Relaxed structures: P63/mmc BaNiO3(11-20) on P63mc AlN(10-10)

1 cell of BaNiO3(11-20) on 3 of AlN(10-10), with [0001] along [0001]; the film is strained by +4.4% and −4.3% in the plane and +0.5% along its normal. The learned potential PET-MAD placed the film on the substrate, for up to three pairs of terminations. DFT then relaxed up to 6 Å on each side of the interface, with the rest of the substrate held and the rest of the film rigid, and the same atoms of each slab alone.

The interface (42 Al, 16 Ba, 42 N, 16 Ni and 48 O atoms), relaxed in r2SCAN+rVV10:
164
Lattice="0 4.9718 0 -9.3047 0 0 0 0 56" pbc="T T F"
N -6.205 3.088 7.556
N -3.103 3.088 7.556
N -0.002 3.088 7.556
Al -6.206 4.838 7.753
Al -3.104 4.838 7.753
Al -0.003 4.838 7.753
Al -7.755 2.504 8.323
Al -4.653 2.504 8.323
Al -1.552 2.504 8.323
N -7.756 0.605 8.386
N -4.655 0.605 8.386
N -1.553 0.605 8.386
N -7.755 3.065 10.196
N -4.654 3.065 10.196
N -1.552 3.065 10.196
Al -7.755 4.949 10.232
Al -4.654 4.949 10.232
Al -1.552 4.949 10.232
N -6.205 0.586 11.082
N -3.103 0.586 11.082
N -0.002 0.586 11.082
Al -6.204 2.49 11.078
Al -3.103 2.49 11.078
Al -0.001 2.49 11.078
N -6.203 3.066 12.877
N -3.102 3.066 12.877
N 0 3.066 12.877
Al -6.203 4.963 12.877
Al -3.102 4.963 12.877
Al 0 4.963 12.877
N -7.754 0.58 13.772
N -4.652 0.58 13.772
N -1.551 0.58 13.772
Al -7.754 2.478 13.772
Al -4.652 2.478 13.772
Al -1.551 2.478 13.772
N -7.754 3.066 15.563
N -4.652 3.066 15.563
N -1.551 3.066 15.563
Al -7.754 4.963 15.563
Al -4.652 4.963 15.563
Al -1.551 4.963 15.563
N -6.203 0.58 16.458
N -3.102 0.58 16.458
N 0 0.58 16.458
Al -6.203 2.478 16.458
Al -3.102 2.478 16.458
Al 0 2.478 16.458
N -6.203 3.066 18.249
N -3.102 3.066 18.249
N 0 3.066 18.249
Al -6.203 4.963 18.249
Al -3.102 4.963 18.249
Al 0 4.963 18.249
N -7.754 0.58 19.144
N -4.652 0.58 19.144
N -1.551 0.58 19.144
Al -7.754 2.478 19.144
Al -4.652 2.478 19.144
Al -1.551 2.478 19.144
Al -7.749 0 20.945
N -7.726 3.071 20.938
N -4.676 3.065 20.936
N -1.552 3.065 20.923
Al -4.66 4.961 20.945
Al -1.552 4.968 20.948
N -0.003 0.584 21.812
Al -9.275 2.473 21.785
Al -3.122 2.47 21.76
N -6.187 0.576 21.855
N -3.123 0.577 21.872
Al -6.209 2.473 21.887
N -3.096 3.071 23.541
N -9.298 3.091 23.559
Al -9.277 0.005 23.668
N -6.189 3.066 23.725
Al -3.029 4.938 23.699
Al -6.29 4.951 23.655
Al -1.529 2.331 24.124
N -7.76 0.612 24.461
N -1.524 0.598 24.508
Al -4.591 2.497 24.48
N -4.673 0.576 24.558
Al -7.832 2.451 24.613
O -5.102 0.334 25.974
O -3.877 2.772 26.107
O -8.236 2.836 26.269
Ba -7.741 0.292 27.18
Ni -4.489 1.53 27.323
Ni -4.441 4.055 27.306
O -2.921 0.23 27.512
Ba -1.41 2.898 27.471
O -5.294 0.271 28.434
O -4.03 2.79 28.572
O -0.579 0.79 28.998
O -8.504 3.287 29.051
Ba -3.053 0.443 30.193
Ni -9.216 2.022 30.243
O -1.329 3.271 30.208
Ni -9.217 4.513 30.244
O -7.81 0.789 30.269
Ba -6.125 2.943 30.257
O -0.64 0.795 31.454
O -8.549 3.278 31.482
O -5.287 0.36 31.832
O -3.889 2.856 31.833
Ba -7.698 0.365 33.073
O -3.173 0.373 33.073
Ni -4.587 1.608 33.073
O -6.003 2.842 33.071
Ba -1.477 2.85 33.073
Ni -4.588 4.094 33.072
O -5.286 0.362 34.312
O -3.889 2.857 34.312
O -0.634 0.36 34.654
O -8.541 2.856 34.656
O -7.826 0.373 35.895
Ba -3.046 0.365 35.895
Ni -9.239 1.608 35.895
O -1.351 2.842 35.893
Ba -6.129 2.85 35.895
Ni -9.24 4.094 35.894
O -0.634 0.362 37.135
O -8.541 2.857 37.134
O -5.287 0.36 37.477
O -3.889 2.856 37.478
Ba -7.698 0.365 38.717
O -3.173 0.373 38.717
Ni -4.587 1.608 38.717
O -6.003 2.842 38.715
Ba -1.477 2.85 38.717
Ni -4.588 4.094 38.716
O -5.286 0.362 39.956
O -3.889 2.857 39.956
O -0.634 0.36 40.298
O -8.541 2.856 40.3
O -7.826 0.373 41.539
Ba -3.046 0.365 41.539
Ni -9.239 1.608 41.539
O -1.351 2.842 41.537
Ba -6.129 2.85 41.539
Ni -9.24 4.094 41.538
O -0.634 0.362 42.779
O -8.541 2.857 42.778
O -5.276 0.367 43.228
O -3.899 2.855 43.23
Ba -7.729 0.358 44.374
Ba -1.447 2.84 44.376
O -3.166 0.369 44.462
Ni -4.588 1.611 44.47
O -6.013 2.854 44.458
Ni -4.588 4.097 44.469
O -5.285 0.368 45.731
O -3.891 2.855 45.731
O -0.652 0.355 45.946
O -8.527 2.841 45.948
Ba -2.846 0.365 47.126
Ba -6.331 2.84 47.126
O -7.802 0.355 47.186
Ni -9.241 1.599 47.233
O -1.378 2.84 47.182
Ni -9.243 4.085 47.231
O -0.624 0.355 48.396
O -8.556 2.844 48.398

The strained slab of P63/mmc BaNiO3(11-20) alone (16 Ba, 16 Ni and 48 O atoms), relaxed in r2SCAN+rVV10:
80
Lattice="0 4.9718 0 -9.3047 0 0 0 0 35.84" pbc="T T F"
O -5.278 0.071 6.868
O -3.908 2.557 6.868
Ni -4.579 1.313 8.031
Ni -4.606 3.799 8.031
O -3.162 0.057 8.074
Ba -7.508 0.353 8.091
O -6.024 2.543 8.074
Ba -1.678 2.839 8.091
O -5.319 0.063 9.31
O -3.867 2.549 9.31
O -0.631 0.758 9.543
O -8.555 3.244 9.543
Ba -3.096 0.366 10.838
O -7.84 0.752 10.79
Ni -9.243 1.989 10.784
Ba -6.09 2.853 10.838
O -1.346 3.238 10.79
Ni -9.247 4.475 10.784
O -0.624 0.759 12.011
O -8.562 3.245 12.011
O -5.292 0.289 12.451
O -3.894 2.784 12.452
Ba -7.704 0.294 13.691
O -3.178 0.302 13.692
Ni -4.592 1.537 13.691
O -6.009 2.771 13.69
Ba -1.482 2.779 13.691
Ni -4.593 4.023 13.691
O -5.291 0.291 14.931
O -3.894 2.785 14.931
O -0.64 0.289 15.273
O -8.546 2.784 15.274
O -7.831 0.302 16.514
Ba -3.051 0.294 16.513
Ni -9.244 1.537 16.513
Ba -6.135 2.779 16.514
O -1.356 2.771 16.512
Ni -9.245 4.023 16.513
O -0.639 0.291 17.753
O -8.546 2.785 17.753
O -5.292 0.289 18.095
O -3.894 2.784 18.096
Ba -7.704 0.294 19.335
O -3.178 0.302 19.336
Ni -4.592 1.537 19.335
O -6.009 2.771 19.334
Ba -1.482 2.779 19.336
Ni -4.593 4.023 19.335
O -5.291 0.291 20.575
O -3.894 2.785 20.575
O -0.64 0.289 20.917
O -8.546 2.784 20.918
O -7.831 0.302 22.158
Ba -3.051 0.294 22.157
Ni -9.244 1.537 22.157
Ba -6.135 2.779 22.158
O -1.356 2.771 22.156
Ni -9.245 4.023 22.157
O -0.639 0.291 23.397
O -8.546 2.785 23.397
O -5.281 0.296 23.847
O -3.904 2.783 23.849
Ba -7.734 0.287 24.993
Ba -1.452 2.769 24.995
O -3.171 0.298 25.08
Ni -4.593 1.54 25.088
O -6.018 2.783 25.077
Ni -4.593 4.026 25.088
O -5.29 0.297 26.35
O -3.896 2.784 26.35
O -0.658 0.284 26.565
O -8.532 2.77 26.567
Ba -2.851 0.293 27.745
Ba -6.336 2.769 27.745
O -7.807 0.284 27.804
O -1.383 2.768 27.801
Ni -9.246 1.528 27.851
Ni -9.249 4.014 27.85
O -0.63 0.284 29.015
O -8.562 2.773 29.016
